Relaxed structures: Pnnm Pd2B(010) on P63/mmc Ru(0001)

6 cells of Pd2B(010) on 14 of Ru(0001), with [100] along [1-100]; the film is strained by +0.4% and −0.6% in the plane and +0.4% along its normal. The learned potential PET-MAD placed the film on the substrate, for up to three pairs of terminations. DFT then relaxed up to 6 Å on each side of the interface, with the rest of the substrate held and the rest of the film rigid, and the same atoms of each slab alone.

The interface (30 B, 60 Pd and 84 Ru atoms), relaxed in r2SCAN+rVV10:
174
Lattice="0 4.6751 0 -18.8941 0 0 0 0 38.4" pbc="T T F"
Ru -16.194 1.557 7.286
Ru -13.495 1.557 7.286
Ru -10.796 1.557 7.286
Ru -8.097 1.557 7.286
Ru -5.397 1.557 7.286
Ru -2.698 1.557 7.286
Ru 0.001 1.557 7.286
Ru -17.544 3.895 7.286
Ru -14.845 3.895 7.286
Ru -12.145 3.895 7.286
Ru -9.446 3.895 7.286
Ru -6.747 3.895 7.286
Ru -4.048 3.895 7.286
Ru -1.349 3.895 7.286
Ru -17.544 0.779 9.338
Ru -14.845 0.779 9.338
Ru -12.146 0.779 9.338
Ru -9.447 0.779 9.338
Ru -6.748 0.779 9.338
Ru -4.049 0.779 9.338
Ru -1.349 0.779 9.338
Ru -16.195 3.117 9.338
Ru -13.496 3.117 9.338
Ru -10.797 3.117 9.338
Ru -8.097 3.117 9.338
Ru -5.398 3.117 9.338
Ru -2.699 3.117 9.338
Ru 0 3.117 9.338
Ru -16.196 1.557 11.49
Ru -13.496 1.557 11.49
Ru -10.797 1.557 11.49
Ru -8.098 1.557 11.49
Ru -5.399 1.557 11.49
Ru -2.7 1.557 11.49
Ru -0.001 1.557 11.49
Ru -17.545 3.895 11.49
Ru -14.846 3.895 11.49
Ru -12.147 3.895 11.49
Ru -9.448 3.895 11.49
Ru -6.749 3.895 11.49
Ru -4.049 3.895 11.49
Ru -1.35 3.895 11.49
Ru -17.544 0.777 13.621
Ru -14.847 0.788 13.619
Ru -12.143 0.786 13.63
Ru -9.449 0.785 13.64
Ru -6.749 0.785 13.638
Ru -4.053 0.786 13.625
Ru -1.348 0.788 13.616
Ru -18.883 3.108 13.635
Ru -16.205 3.108 13.638
Ru -13.49 3.108 13.627
Ru -10.796 3.103 13.627
Ru -8.1 3.102 13.628
Ru -5.402 3.103 13.625
Ru -2.706 3.109 13.621
Ru -2.699 1.519 15.748
Ru -14.868 3.905 15.686
Ru -12.166 3.906 15.74
Ru -6.748 3.908 15.748
Ru -4.034 3.904 15.735
Ru -1.327 3.903 15.681
Ru -18.884 1.537 15.764
Ru -16.204 1.541 15.77
Ru -13.501 1.521 15.759
Ru -10.807 1.499 15.785
Ru -8.099 1.495 15.78
Ru -5.39 1.499 15.777
Ru -17.543 3.895 15.77
Ru -9.453 3.908 15.752
Ru -13.58 3.107 17.728
Ru -10.824 3.088 17.726
Ru -8.1 3.08 17.733
Ru -5.38 3.084 17.718
Ru -2.623 3.105 17.712
Ru -18.875 3.097 17.826
Ru -16.224 3.098 17.843
Ru -17.548 0.776 17.89
Ru -14.876 0.764 17.869
Ru -1.326 0.763 17.851
Ru -12.212 0.709 18.027
Ru -3.988 0.704 18.009
Ru -9.476 0.696 18.098
Ru -6.726 0.694 18.089
B -17.537 2.491 19.417
B -10.969 1.31 19.614
B -8.091 1.272 19.639
B -5.231 1.322 19.584
B -14.049 1.744 19.57
B -2.155 1.71 19.574
Pd -12.265 3.018 19.931
Pd -3.937 3.013 19.915
Pd -9.493 2.948 19.964
Pd -6.699 2.957 19.96
Pd -14.877 3.847 20.01
Pd -1.352 3.831 19.971
Pd -0.113 1.423 20.407
Pd -16.05 1.42 20.538
Pd -9.594 0.603 21.142
Pd -6.555 0.609 21.139
Pd -12.694 0.686 21.084
Pd -3.473 0.681 21.073
Pd -17.576 3.755 21.163
B -15.855 4.441 22.166
Pd -14.366 2.809 22.316
Pd -11.154 2.849 22.293
Pd -1.771 2.751 22.285
Pd -8.064 2.859 22.298
Pd -4.969 2.852 22.295
B -0.107 3.994 22.693
B -12.806 4.047 22.787
B -3.298 4.052 22.765
B -9.634 4.08 22.884
B -6.484 4.083 22.88
Pd -17.442 0.523 23.48
Pd -1.683 0.442 23.637
Pd -14.414 0.481 23.624
Pd -11.24 0.529 23.658
Pd -8.057 0.543 23.676
Pd -4.869 0.528 23.657
Pd -15.965 2.865 24.578
Pd -12.785 2.894 24.645
Pd -3.313 2.885 24.631
Pd -0.124 2.883 24.564
Pd -9.629 2.912 24.682
Pd -6.476 2.912 24.682
B -17.496 1.731 25.38
B -14.347 1.731 25.38
B -11.198 1.731 25.38
B -8.049 1.731 25.38
B -4.9 1.731 25.38
B -1.751 1.731 25.38
Pd -15.922 0.578 26.183
Pd -12.773 0.578 26.183
Pd -9.623 0.578 26.183
Pd -6.475 0.578 26.183
Pd -3.325 0.578 26.183
Pd -0.176 0.578 26.183
Pd -17.498 2.92 27.143
Pd -14.349 2.92 27.143
Pd -11.2 2.92 27.143
Pd -8.051 2.92 27.143
Pd -4.902 2.92 27.143
Pd -1.753 2.92 27.143
B -15.925 4.061 27.954
B -12.776 4.061 27.954
B -9.627 4.061 27.954
B -6.478 4.061 27.954
B -3.329 4.061 27.954
B -0.18 4.061 27.954
Pd -17.497 0.562 28.704
Pd -14.348 0.562 28.704
Pd -11.199 0.562 28.704
Pd -8.05 0.562 28.704
Pd -4.901 0.562 28.704
Pd -1.752 0.562 28.704
Pd -15.923 2.912 29.756
Pd -12.774 2.912 29.756
Pd -9.625 2.912 29.756
Pd -6.476 2.912 29.756
Pd -3.327 2.912 29.756
Pd -0.178 2.912 29.756
B -17.498 1.745 30.523
B -14.349 1.745 30.523
B -11.2 1.745 30.523
B -8.051 1.745 30.523
B -4.902 1.745 30.523
B -1.753 1.745 30.523
Pd -15.924 0.592 31.151
Pd -12.775 0.592 31.151
Pd -9.626 0.592 31.151
Pd -6.477 0.592 31.151
Pd -3.328 0.592 31.151
Pd -0.179 0.592 31.151

The strained slab of Pnnm Pd2B(010) alone (30 B and 60 Pd atoms), relaxed in r2SCAN+rVV10:
90
Lattice="0 4.6751 0 -18.8941 0 0 0 0 25.6" pbc="T T F"
Pd -15.924 2.834 7.074
Pd -12.774 2.834 7.074
Pd -9.626 2.834 7.074
Pd -6.476 2.834 7.074
Pd -3.328 2.834 7.074
Pd -0.178 2.834 7.074
B -17.498 1.648 7.654
B -14.349 1.648 7.654
B -11.2 1.648 7.654
B -8.051 1.648 7.654
B -4.902 1.648 7.654
B -1.753 1.648 7.654
Pd -15.924 0.513 8.45
Pd -12.775 0.513 8.45
Pd -9.626 0.513 8.45
Pd -6.477 0.513 8.45
Pd -3.328 0.513 8.45
Pd -0.178 0.513 8.45
Pd -17.498 2.865 9.452
Pd -14.349 2.865 9.452
Pd -11.2 2.865 9.452
Pd -8.051 2.865 9.452
Pd -4.902 2.865 9.452
Pd -1.753 2.865 9.452
B -15.924 4.015 10.242
B -12.775 4.015 10.242
B -9.626 4.015 10.242
B -6.477 4.015 10.242
B -3.328 4.015 10.242
B -0.179 4.015 10.242
Pd -17.498 0.489 11.031
Pd -14.349 0.489 11.031
Pd -11.2 0.489 11.031
Pd -8.051 0.489 11.031
Pd -4.902 0.489 11.031
Pd -1.753 0.489 11.031
Pd -15.924 2.822 11.996
Pd -12.775 2.822 11.996
Pd -9.626 2.822 11.996
Pd -6.477 2.822 11.996
Pd -3.328 2.822 11.996
Pd -0.179 2.822 11.996
B -17.498 1.683 12.791
B -14.349 1.683 12.791
B -11.2 1.683 12.791
B -8.051 1.683 12.791
B -4.902 1.683 12.791
B -1.753 1.683 12.791
Pd -15.924 0.529 13.595
Pd -12.774 0.529 13.595
Pd -9.626 0.529 13.595
Pd -6.476 0.529 13.595
Pd -3.328 0.529 13.595
Pd -0.178 0.529 13.595
Pd -17.5 2.871 14.555
Pd -14.351 2.871 14.555
Pd -11.202 2.871 14.555
Pd -8.053 2.871 14.555
Pd -4.904 2.871 14.555
Pd -1.755 2.871 14.555
B -15.927 4.012 15.366
B -12.778 4.012 15.366
B -9.629 4.012 15.366
B -6.48 4.012 15.366
B -3.331 4.012 15.366
B -0.182 4.012 15.366
Pd -17.499 0.513 16.115
Pd -14.35 0.513 16.115
Pd -11.201 0.513 16.115
Pd -8.052 0.513 16.115
Pd -4.903 0.513 16.115
Pd -1.754 0.513 16.115
Pd -15.925 2.863 17.167
Pd -12.776 2.863 17.167
Pd -9.627 2.863 17.167
Pd -6.478 2.863 17.167
Pd -3.329 2.863 17.167
Pd -0.18 2.863 17.167
B -17.5 1.696 17.935
B -14.351 1.696 17.935
B -11.202 1.696 17.935
B -8.053 1.696 17.935
B -4.904 1.696 17.935
B -1.755 1.696 17.935
Pd -15.926 0.543 18.562
Pd -12.777 0.543 18.562
Pd -9.628 0.543 18.562
Pd -6.479 0.543 18.562
Pd -3.33 0.543 18.562
Pd -0.181 0.543 18.562
